Relaxed structures from a DFT study of an O vacancy near the interface of monoclinic ZrO2(001) on amorphous SiO2

They can include metastable forms and reference structures, such as a clean host or a free molecule. Learned potentials proposed many of the starting structures, and made any amorphous part.

A periodic cell (O177Si39Zr50, charge +2), relaxed in r2SCAN:
266
Lattice="11.5549 0 0 0.1303 11.6515 0 0 0 26.6745" pbc="T T T"
O 0.563 4.118 0.04
O 10.598 1.856 0.092
O 2.921 8.704 0.076
O 8.036 8.925 0.109
O 3.479 11.409 0.062
O 1.205 6.804 0.205
O 6.201 4.184 0.295
O 2.807 2.287 0.493
O 0.617 9.382 0.478
O 7.513 0.27 0.62
O 9.763 5.343 0.558
Zr 5.744 11.482 0.633
O 5.522 7.054 0.757
Zr 3.59 6.823 0.945
Zr 10.104 9.082 0.965
Zr 0.808 2.253 1.215
Zr 7.824 4.531 1.208
Zr 9.205 0.792 1.381
Zr 4.762 3.209 1.364
Zr 2.439 10.176 1.529
Zr 0.161 5.633 1.573
Zr 6.894 8.051 1.658
O 1.212 0.315 1.788
O 8.378 2.719 1.813
O 3.665 4.933 1.78
O 5.919 9.804 1.893
O 10.769 7.43 2.042
O 5.517 1.476 2.375
O 10.211 10.789 2.415
O 7.821 6.213 2.472
O 0.927 3.811 2.55
O 3.32 8.438 2.578
O 8.706 8.731 2.737
O 10.915 1.76 2.752
O 6.351 4.057 2.828
O 3.9 11.053 2.784
O 1.727 6.317 2.851
O 3.54 2.858 3.226
O 10.422 5.16 3.249
O 8.195 0.563 3.296
O 1.25 9.806 3.27
O 5.93 7.631 3.505
Zr 7.196 2.315 3.679
Zr 2.662 4.646 3.717
Zr 9.591 7.025 3.719
Zr 0.352 11.65 3.659
Zr 4.884 9.421 3.75
Zr 4.009 1.06 4.014
Zr 10.961 3.387 4.142
Zr 1.797 8.006 4.128
Zr 8.744 10.394 4.089
Zr 6.381 5.733 4.166
O 1.958 0.776 4.447
O 8.945 3.045 4.533
O 4.374 5.397 4.541
O 6.723 10.099 4.489
O 11.336 7.584 4.629
O 5.898 1.319 5.057
O 1.309 3.666 5.136
O 10.627 10.63 5.072
O 8.283 5.971 5.15
O 3.672 8.309 5.189
O 11.248 1.472 5.371
O 6.667 3.793 5.402
O 9.039 8.444 5.415
O 4.42 10.805 5.376
O 2.1 6.118 5.482
O 3.611 2.108 5.92
O 1.373 9.082 5.935
O 10.588 4.442 5.989
O 8.35 11.401 5.97
O 6.015 6.648 6.093
Zr 1.605 1.75 6.307
Zr 8.57 4.064 6.342
Zr 6.338 11.038 6.319
Zr 3.976 6.401 6.424
Zr 10.948 8.711 6.359
Zr 9.983 0.426 6.719
Zr 5.356 2.754 6.71
Zr 0.781 5.109 6.804
Zr 7.77 7.4 6.801
Zr 3.136 9.743 6.753
O 6.772 9.174 7.141
O 2.175 11.557 7.096
O 9.063 2.253 7.198
O 4.469 4.589 7.264
O 11.442 6.938 7.328
O 6.239 1.06 7.7
O 10.958 10.379 7.689
O 1.664 3.421 7.779
O 8.653 5.682 7.842
O 4.023 8.037 7.819
O 0.105 1.323 8.005
O 7.076 3.609 7.987
O 4.831 10.592 7.982
O 2.494 5.951 8.132
O 9.437 8.253 8.1
O 1.996 9.384 8.542
O 8.909 0.094 8.599
O 4.288 2.443 8.584
O 11.173 4.758 8.689
O 6.689 7.061 8.75
Zr 1.085 11.23 8.929
Zr 7.953 1.854 8.952
Zr 3.324 4.201 9.02
Zr 5.719 8.862 8.985
Zr 10.356 6.608 9.095
Zr 4.72 0.583 9.324
Zr 7.11 5.165 9.32
Zr 0.114 2.928 9.431
Zr 9.463 9.928 9.389
Zr 2.507 7.667 9.456
O 2.708 0.231 9.741
O 7.457 9.633 9.731
O 9.665 2.497 9.971
O 0.565 7.171 9.972
O 5.198 5.007 10.067
O 6.608 0.787 10.319
O 11.344 10.221 10.272
O 1.959 3.195 10.386
O 4.432 7.733 10.496
O 0.423 1.01 10.622
O 7.336 3.281 10.562
O 5.171 10.255 10.584
O 2.804 5.575 10.752
O 8.562 5.59 10.762
O 9.854 7.953 10.841
O 4.316 1.648 11.111
O 2.144 8.93 11.171
O 9.012 10.952 11.249
O 11.231 4.004 11.324
Zr 2.301 1.189 11.609
Zr 9.187 3.655 11.7
Zr 4.453 5.951 11.735
Zr 7.102 10.439 11.668
Zr 6.133 2.165 11.847
Zr 0.189 8.364 11.782
Zr 10.8 11.632 11.925
Zr 3.893 9.523 12.016
Zr 1.463 4.569 12.16
O 7.358 8.525 12.197
O 3.079 11.222 12.423
Zr 8.721 7.099 12.498
O 4.995 3.888 12.585
O 1.453 6.908 12.64
O 11.035 9.901 12.774
O 7.247 0.663 12.944
O 9.663 1.687 12.889
O 2.541 2.883 12.937
O 7.627 3.092 13.117
O 3.957 7.72 13.121
O 0.699 0.609 13.206
O 9.418 5.028 13.203
O 5.531 10.563 13.175
O 3.205 5.416 13.406
O 10.638 7.136 13.36
Si 4.008 3.075 13.634
O 4.782 1.566 13.659
Si 8.26 1.709 13.734
Si 2.648 6.921 13.731
O 0.434 4.782 13.796
Si 10.657 5.617 14.107
Si 5.061 0.023 14.321
O 1.564 9.865 14.331
O 8.22 7.082 14.453
Si 0.841 11.359 14.548
O 3.903 3.51 15.135
O 3.946 11.074 15.114
O 10.874 11.14 15.106
O 2.205 7.452 15.184
O 8.194 1.695 15.351
O 6.146 0.248 15.473
O 10.452 5.402 15.683
Si 1.571 8.881 15.65
O 9.03 9.27 15.655
O 1.551 0.379 15.77
Si 8.352 7.794 15.895
O 11.586 8.794 16.104
Si 10.418 9.941 16.121
Si 6.889 1.391 16.335
Si 2.946 11.191 16.371
O 5.989 2.74 16.525
O 6.882 7.909 16.521
Si 4.595 3.592 16.588
O 2.473 9.671 16.748
O 4.759 5.172 16.859
O 9.213 7.057 17.08
Si 10.382 5.947 17.213
O 3.475 0.321 17.6
O 3.502 2.972 17.589
O 0.252 6.6 17.609
O 10.301 10.566 17.582
O 4.667 7.743 17.73
O 7.219 0.769 17.782
Si 6.17 8.368 17.889
Si 4.272 6.189 18.036
O 6.398 9.96 17.965
O 2.697 6.069 18.292
Si 3.093 1.668 18.44
O 10.117 4.814 18.369
O 1.519 1.62 18.761
Si 7.081 11.165 18.81
Si 1.254 6.471 18.875
Si 10.134 10.759 19.172
O 5.104 5.691 19.327
O 6.748 7.747 19.282
O 8.531 10.813 19.464
O 10.781 0.456 19.595
O 1.346 7.873 19.65
O 4.013 1.72 19.746
Si 10.845 4.47 19.817
Si 0.405 1.503 19.943
O 0.662 5.335 19.861
O 11.223 2.926 20.038
O 10.851 9.533 19.957
O 5.983 11.464 19.954
Si 6.252 6.471 20.147
O 7.504 5.505 20.418
Si 0.742 9.064 20.534
O 1.831 10.277 20.51
Si 4.853 0.79 20.759
O 9.905 4.862 21.075
O 1.205 1.045 21.301
O 3.703 0.015 21.636
O 5.872 1.74 21.564
O 5.561 6.86 21.573
Si 8.42 5.019 21.658
Si 2.225 11.367 21.662
O 5.301 4.238 22.056
O 0.564 8.603 22.084
O 7.814 3.595 22.215
Si 6.304 3.02 22.425
Si 5.11 5.737 22.648
O 8.379 6.174 22.822
O 1.746 10.711 23.093
O 3.606 5.852 23.169
Si 0.78 9.425 23.458
O 6.094 2.498 23.957
O 6.054 5.872 23.963
O 10.908 9.895 24.042
Si 7.464 6.616 24.096
O 7.229 8.194 24.33
O 10.222 0.699 24.387
O 1.716 4.738 24.401
O 11.358 2.996 24.46
O 8.393 10.473 24.544
O 3.559 1.432 24.625
Si 3.241 5.188 24.605
O 1.371 8.463 24.625
O 10.783 5.51 24.818
Si 4.832 2.438 24.938
Si 9.917 10.854 24.854
O 4.146 3.893 25.005
Si 0.343 4.382 25.102
Si 11.198 1.618 25.243
Si 7.387 9.467 25.33
O 8.207 6.046 25.44
O 1.139 1.062 25.711
O 3.482 6.226 25.775
Si 9.775 6.235 25.846
O 6.045 10.253 25.751
Si 2.775 1.085 26.004
O 10.226 7.749 26.075
Si 1.419 8.282 26.222
O 5.262 1.833 26.405
O 10.064 10.859 26.482

A periodic cell (O177Si39Zr50, charge +2), relaxed in HSE06:
266
Lattice="11.5549 0 0 0.1303 11.6515 0 0 0 26.6745" pbc="T T T"
O 10.606 1.862 0.138
O 0.556 4.134 0.083
O 2.912 8.721 0.116
O 8.033 8.924 0.125
O 3.489 11.431 0.104
O 1.208 6.823 0.241
O 6.225 4.188 0.346
O 2.816 2.31 0.541
O 0.614 9.395 0.517
O 9.746 5.36 0.574
Zr 5.767 11.494 0.638
O 7.52 0.288 0.66
O 5.503 7.088 0.808
Zr 3.579 6.842 0.973
Zr 10.103 9.094 0.983
Zr 0.814 2.269 1.248
Zr 7.831 4.537 1.261
Zr 9.207 0.81 1.419
Zr 4.774 3.227 1.401
Zr 0.154 5.654 1.601
Zr 2.442 10.197 1.562
Zr 6.887 8.073 1.682
O 1.218 0.334 1.818
O 8.383 2.728 1.85
O 3.68 4.953 1.812
O 5.915 9.823 1.907
O 10.754 7.438 2.058
O 5.517 1.505 2.403
O 10.207 10.813 2.437
O 7.815 6.235 2.498
O 0.924 3.835 2.575
O 3.316 8.464 2.605
O 8.71 8.751 2.747
O 10.933 1.78 2.776
O 3.898 11.066 2.82
O 6.37 4.073 2.863
O 1.731 6.334 2.861
O 8.206 0.584 3.323
O 3.551 2.882 3.253
O 10.428 5.182 3.27
O 1.259 9.831 3.29
O 5.942 7.659 3.527
Zr 0.229 0.016 3.672
Zr 7.203 2.33 3.704
Zr 2.67 4.668 3.721
Zr 9.591 7.045 3.729
Zr 4.888 9.44 3.763
Zr 4.011 1.081 4.03
Zr 1.8 8.026 4.141
Zr 8.745 10.412 4.102
Zr 10.964 3.407 4.161
Zr 6.383 5.758 4.186
O 1.961 0.803 4.457
O 8.952 3.071 4.547
O 4.38 5.423 4.548
O 6.727 10.126 4.497
O 11.337 7.622 4.623
O 5.896 1.339 5.068
O 1.309 3.686 5.146
O 10.624 10.652 5.077
O 8.281 5.991 5.168
O 3.669 8.331 5.198
O 11.257 1.484 5.378
O 6.68 3.801 5.416
O 9.047 8.453 5.414
O 4.436 10.813 5.386
O 2.111 6.128 5.476
O 3.618 2.109 5.931
O 1.38 9.09 5.94
O 10.595 4.451 5.997
O 8.357 11.406 5.977
O 6.021 6.659 6.101
Zr 1.613 1.762 6.304
Zr 8.577 4.08 6.346
Zr 10.953 8.739 6.344
Zr 6.348 11.052 6.318
Zr 3.982 6.415 6.418
Zr 9.985 0.448 6.719
Zr 5.36 2.77 6.713
Zr 0.794 5.119 6.796
Zr 7.776 7.414 6.808
Zr 3.14 9.762 6.753
O 6.781 9.185 7.138
O 2.171 11.567 7.086
O 9.057 2.263 7.191
O 4.46 4.595 7.249
O 11.451 6.953 7.297
O 6.239 1.078 7.693
O 10.959 10.405 7.675
O 1.669 3.438 7.773
O 4.028 8.056 7.808
O 8.662 5.701 7.857
O 0.116 1.339 7.999
O 7.089 3.628 7.985
O 4.848 10.603 7.976
O 2.509 5.966 8.11
O 9.46 8.276 8.079
O 2.018 9.411 8.534
O 8.918 0.114 8.591
O 4.302 2.461 8.579
O 11.2 4.779 8.675
O 6.699 7.073 8.737
Zr 7.952 1.87 8.939
Zr 1.089 11.245 8.91
Zr 3.317 4.206 8.991
Zr 10.398 6.634 9.045
Zr 5.732 8.871 8.966
Zr 4.723 0.596 9.309
Zr 7.112 5.179 9.321
Zr 0.11 2.943 9.425
Zr 2.522 7.687 9.431
Zr 9.463 9.955 9.368
O 2.711 0.256 9.712
O 7.469 9.632 9.722
O 9.664 2.532 9.944
O 0.591 7.198 9.926
O 5.205 5.022 10.04
O 11.338 10.233 10.238
O 6.604 0.798 10.294
O 1.952 3.199 10.369
O 7.339 3.268 10.538
O 4.436 7.735 10.47
O 0.431 1.008 10.609
O 5.187 10.243 10.568
O 2.809 5.563 10.718
O 8.475 5.581 10.829
O 9.885 7.898 10.819
O 4.321 1.639 11.09
O 2.154 8.913 11.148
O 9.024 10.946 11.227
O 11.231 4.008 11.301
Zr 2.313 1.185 11.581
Zr 9.182 3.659 11.684
Zr 4.447 5.947 11.692
Zr 0.196 8.341 11.747
Zr 7.117 10.429 11.651
Zr 6.136 2.162 11.82
Zr 10.817 11.611 11.9
Zr 3.898 9.52 11.983
Zr 1.47 4.558 12.13
O 7.421 8.551 12.204
O 3.072 11.209 12.367
O 5.004 3.887 12.543
Zr 8.733 7.083 12.499
O 1.452 6.89 12.603
O 11.064 9.881 12.729
O 7.24 0.656 12.911
O 9.659 1.663 12.852
O 2.554 2.877 12.906
O 7.636 3.076 13.079
O 3.957 7.706 13.069
O 5.524 10.561 13.146
O 0.692 0.584 13.192
O 9.436 5.004 13.195
O 10.641 7.113 13.343
O 3.21 5.406 13.356
O 4.797 1.575 13.621
Si 4.02 3.083 13.598
Si 8.262 1.693 13.698
Si 2.653 6.908 13.685
O 0.454 4.768 13.763
Si 10.677 5.594 14.087
Si 5.065 0.031 14.283
O 1.574 9.85 14.307
O 8.211 7.05 14.44
Si 0.83 11.328 14.528
O 3.941 3.523 15.098
O 2.226 7.439 15.138
O 3.934 11.125 15.076
O 10.869 11.087 15.09
O 8.192 1.685 15.314
O 6.147 0.246 15.437
Si 1.601 8.865 15.618
O 10.494 5.378 15.664
O 9.063 9.201 15.66
O 1.522 0.346 15.761
Si 8.351 7.744 15.888
O 11.627 8.767 16.097
Si 10.441 9.89 16.118
Si 6.895 1.38 16.305
Si 2.941 11.186 16.339
O 5.998 2.727 16.509
O 6.89 7.901 16.523
Si 4.604 3.578 16.565
O 2.518 9.65 16.7
O 4.75 5.151 16.871
O 9.187 6.971 17.063
Si 10.383 5.895 17.199
O 3.503 2.937 17.54
O 3.446 0.299 17.587
O 0.226 6.579 17.628
O 10.321 10.505 17.581
O 7.224 0.743 17.744
O 4.67 7.72 17.719
Si 6.169 8.35 17.888
Si 4.257 6.176 18.037
O 6.393 9.94 17.98
O 10.126 4.75 18.344
O 2.68 6.073 18.29
Si 3.088 1.655 18.416
O 1.519 1.635 18.755
Si 7.089 11.157 18.794
Si 1.233 6.443 18.885
Si 10.144 10.735 19.163
O 5.073 5.683 19.335
O 6.734 7.724 19.281
O 8.541 10.808 19.44
O 10.796 0.433 19.556
O 4.016 1.707 19.715
O 1.308 7.827 19.69
Si 10.834 4.43 19.805
Si 0.407 1.481 19.93
O 0.653 5.287 19.852
O 6.01 11.487 19.945
O 10.846 9.524 19.982
O 11.207 2.891 20.055
Si 6.226 6.459 20.149
O 7.47 5.485 20.417
O 1.836 10.228 20.521
Si 0.728 9.036 20.562
Si 4.854 0.791 20.739
O 9.876 4.84 21.043
O 1.206 1.005 21.278
O 3.706 -0.001 21.604
O 5.841 1.753 21.567
Si 8.402 5.009 21.645
O 5.537 6.856 21.571
Si 2.233 11.336 21.649
O 5.288 4.245 22.09
O 0.548 8.6 22.118
O 7.796 3.593 22.22
Si 6.286 3.02 22.437
Si 5.105 5.748 22.667
O 8.377 6.179 22.794
O 1.765 10.699 23.09
O 3.61 5.864 23.21
Si 0.787 9.433 23.48
O 6.083 2.487 23.966
O 6.068 5.908 23.96
Si 7.484 6.639 24.076
O 10.926 9.925 24.066
O 7.25 8.217 24.326
O 10.235 0.717 24.433
O 11.353 3.015 24.508
O 1.736 4.724 24.451
Si 3.255 5.196 24.644
O 8.409 10.484 24.565
O 3.557 1.453 24.67
O 1.371 8.488 24.662
O 10.814 5.537 24.855
Si 9.929 10.87 24.883
Si 4.837 2.448 24.966
O 4.173 3.91 25.038
Si 0.354 4.396 25.143
Si 11.204 1.638 25.29
Si 7.402 9.476 25.342
O 8.235 6.071 25.409
O 1.15 1.102 25.765
O 3.483 6.229 25.817
O 6.068 10.274 25.768
Si 9.782 6.252 25.864
Si 2.788 1.112 26.055
O 10.233 7.762 26.112
Si 1.413 8.3 26.258
O 5.264 1.849 26.437
O 10.06 10.863 26.51

A periodic cell (O177Si39Zr50, charge +2), relaxed in HSE06:
266
Lattice="11.5549 0 0 0.1303 11.6515 0 0 0 26.6745" pbc="T T T"
O 10.607 1.842 0.111
O 0.552 4.114 0.057
O 2.907 8.704 0.103
O 8.033 8.931 0.109
O 3.485 11.413 0.079
O 1.194 6.806 0.222
O 6.205 4.174 0.297
O 2.809 2.292 0.511
O 0.61 9.384 0.501
O 7.519 0.276 0.627
O 9.767 5.336 0.573
Zr 5.762 11.49 0.632
O 5.488 7.085 0.777
Zr 3.57 6.83 0.977
Zr 10.099 9.084 0.971
Zr 0.813 2.25 1.225
Zr 7.816 4.528 1.205
Zr 9.202 0.798 1.394
Zr 4.77 3.218 1.378
Zr 2.44 10.187 1.546
Zr 0.159 5.633 1.585
Zr 6.883 8.06 1.649
O 1.219 0.321 1.798
O 8.376 2.718 1.799
O 3.68 4.936 1.791
O 5.915 9.816 1.883
O 10.761 7.427 2.03
O 5.517 1.488 2.37
O 7.807 6.224 2.436
O 10.211 10.799 2.421
O 0.932 3.815 2.549
O 3.315 8.456 2.587
O 8.709 8.739 2.714
O 10.933 1.763 2.751
O 6.365 4.061 2.809
O 1.745 6.325 2.832
O 3.902 11.058 2.79
O 3.557 2.87 3.234
O 10.446 5.173 3.25
O 8.202 0.571 3.286
O 1.262 9.824 3.278
O 5.938 7.65 3.487
Zr 0.23 0.006 3.663
Zr 7.203 2.319 3.658
Zr 2.667 4.654 3.707
Zr 9.596 7.034 3.695
Zr 4.891 9.434 3.738
Zr 4.01 1.069 4.009
Zr 10.976 3.389 4.135
Zr 6.38 5.747 4.134
Zr 1.798 8.014 4.126
Zr 8.752 10.4 4.081
O 1.965 0.792 4.438
O 8.956 3.056 4.491
O 4.379 5.41 4.516
O 6.732 10.112 4.469
O 11.338 7.609 4.598
O 5.9 1.333 5.031
O 1.316 3.67 5.122
O 8.271 5.984 5.082
O 10.632 10.639 5.077
O 3.672 8.327 5.172
O 11.263 1.469 5.363
O 6.678 3.794 5.355
O 2.113 6.121 5.446
O 9.051 8.45 5.362
O 4.437 10.809 5.356
O 3.626 2.092 5.916
O 1.383 9.067 5.931
O 8.36 11.409 5.934
O 10.597 4.436 5.953
O 6.015 6.666 6.044
Zr 1.614 1.758 6.288
Zr 8.582 4.067 6.279
Zr 10.953 8.7 6.34
Zr 6.35 11.061 6.285
Zr 3.986 6.414 6.377
Zr 9.988 0.41 6.716
Zr 5.373 2.772 6.674
Zr 7.773 7.424 6.734
Zr 3.141 9.759 6.728
Zr 0.776 5.122 6.782
O 9.086 2.249 7.149
O 6.786 9.206 7.117
O 2.166 11.555 7.069
O 4.482 4.603 7.218
O 11.431 6.931 7.273
O 6.237 1.079 7.655
O 1.691 3.431 7.745
O 8.641 5.716 7.694
O 10.977 10.364 7.718
O 4.034 8.055 7.782
O 7.118 3.612 7.908
O 4.847 10.613 7.944
O 0.129 1.321 7.995
O 9.423 8.265 8.008
O 2.519 5.969 8.071
O 8.9 0.078 8.542
O 2.021 9.406 8.517
O 4.33 2.486 8.556
O 11.217 4.757 8.629
O 6.721 7.087 8.69
Zr 8.017 1.861 8.9
Zr 5.757 8.88 8.927
Zr 1.098 11.242 8.904
Zr 3.335 4.222 8.957
Zr 10.293 6.599 9.063
Zr 7.175 5.171 9.211
Zr 4.73 0.619 9.255
Zr 0.127 2.953 9.396
Zr 2.534 7.668 9.384
Zr 9.49 9.871 9.393
O 2.711 0.303 9.667
O 7.475 9.607 9.769
O 9.695 2.488 9.926
O 0.598 7.136 9.916
O 5.243 5.059 10.019
O 6.605 0.859 10.255
O 1.989 3.211 10.337
O 8.866 5.445 10.324
O 11.398 10.243 10.344
O 4.454 7.783 10.44
O 7.332 3.348 10.472
O 5.176 10.304 10.516
O 0.424 1.022 10.639
O 9.934 8.07 10.598
O 2.834 5.6 10.677
O 4.327 1.649 11.067
O 2.141 8.928 11.089
O 9.024 11.091 11.138
O 11.289 4.013 11.267
Zr 2.334 1.241 11.528
Zr 9.218 3.811 11.578
Zr 4.481 5.989 11.636
Zr 0.195 8.347 11.578
Zr 7.071 10.652 11.563
Zr 6.138 2.286 11.758
Zr 10.645 0.005 11.908
Zr 3.88 9.578 11.923
Zr 1.474 4.609 12.104
O 2.968 11.222 12.321
O 4.989 3.952 12.512
O 7.595 9.011 12.524
O 1.433 6.946 12.558
O 10.659 9.712 12.799
O 7.191 0.741 12.874
O 9.655 1.602 12.877
O 2.547 2.916 12.892
O 7.631 3.131 12.992
O 3.937 7.792 13.034
O 5.447 10.672 13.083
O 9.528 4.759 13.247
O 0.593 0.516 13.252
O 3.228 5.471 13.307
O 10.623 7.049 13.376
Zr 9.137 8.412 13.497
O 4.801 1.676 13.611
Si 8.244 1.772 13.647
Si 4.008 3.164 13.58
Si 2.645 6.961 13.627
O 0.531 4.824 13.781
Si 10.661 5.517 14.073
Si 5.044 0.131 14.236
O 1.479 9.847 14.327
Si 0.789 11.333 14.607
O 8.274 7.035 14.693
O 3.878 11.292 15.025
O 3.93 3.623 15.081
O 2.238 7.457 15.108
O 10.841 11.057 15.204
O 8.145 1.756 15.268
O 6.128 0.272 15.411
Si 1.662 8.875 15.635
O 9.211 9.071 15.63
O 10.469 5.351 15.678
O 1.47 0.33 15.85
Si 8.431 7.622 16.163
Si 6.869 1.426 16.267
O 0.18 8.8 16.28
Si 10.522 9.873 16.256
Si 2.968 11.239 16.341
O 5.954 2.756 16.499
Si 4.575 3.628 16.554
O 2.649 9.667 16.646
O 7.017 7.901 16.79
O 4.747 5.19 16.911
Si 10.507 5.789 17.229
O 9.364 6.954 17.281
O 3.465 2.976 17.517
O 3.457 0.343 17.603
O 0.396 6.408 17.577
O 7.231 0.796 17.708
O 10.163 10.41 17.685
O 4.709 7.763 17.795
Si 6.171 8.434 18.049
O 6.392 10.02 17.997
Si 4.33 6.205 18.109
Si 3.07 1.705 18.418
O 10.213 4.679 18.391
O 2.781 6.099 18.477
O 1.501 1.658 18.754
Si 7.066 11.258 18.8
Si 1.28 6.422 18.931
Si 10.081 10.775 19.26
O 5.222 5.718 19.352
O 10.788 0.466 19.519
O 6.705 7.891 19.477
O 8.488 10.927 19.526
O 1.188 7.864 19.624
O 3.968 1.789 19.737
Si 0.412 1.484 19.947
Si 10.878 4.425 19.883
O 0.685 5.303 19.93
O 5.953 11.576 19.908
O 10.784 9.588 20.099
O 11.241 2.892 20.157
Si 6.273 6.538 20.252
O 7.549 5.606 20.484
O 1.821 10.21 20.515
Si 0.688 9.042 20.58
Si 4.811 0.854 20.743
O 9.909 4.854 21.101
O 1.194 0.975 21.284
O 3.689 0.011 21.587
O 5.817 1.784 21.575
O 5.528 6.884 21.648
Si 2.226 11.313 21.65
Si 8.435 5.034 21.705
O 5.293 4.27 22.089
O 0.564 8.559 22.121
O 7.796 3.608 22.21
Si 6.285 3.044 22.445
Si 5.094 5.75 22.713
O 8.4 6.159 22.889
O 1.77 10.668 23.085
O 3.591 5.866 23.221
Si 0.788 9.405 23.481
O 6.087 2.508 23.968
O 6.059 5.876 24.006
O 10.923 9.903 24.044
Si 7.466 6.62 24.141
O 7.229 8.199 24.344
O 10.236 0.695 24.403
O 1.701 4.727 24.421
O 11.343 2.994 24.481
O 8.407 10.465 24.535
O 3.56 1.431 24.643
Si 3.22 5.183 24.646
O 1.371 8.461 24.655
O 10.772 5.507 24.838
Si 9.925 10.851 24.862
Si 4.827 2.44 24.953
O 4.136 3.89 25.011
Si 0.328 4.379 25.124
Si 11.203 1.617 25.264
Si 7.394 9.479 25.334
O 8.202 6.058 25.488
O 1.149 1.079 25.73
O 6.06 10.277 25.746
O 3.459 6.204 25.822
Si 9.777 6.237 25.874
Si 2.786 1.091 26.029
O 10.223 7.75 26.091
Si 1.409 8.283 26.253
O 5.254 1.836 26.417
O 10.059 10.849 26.486
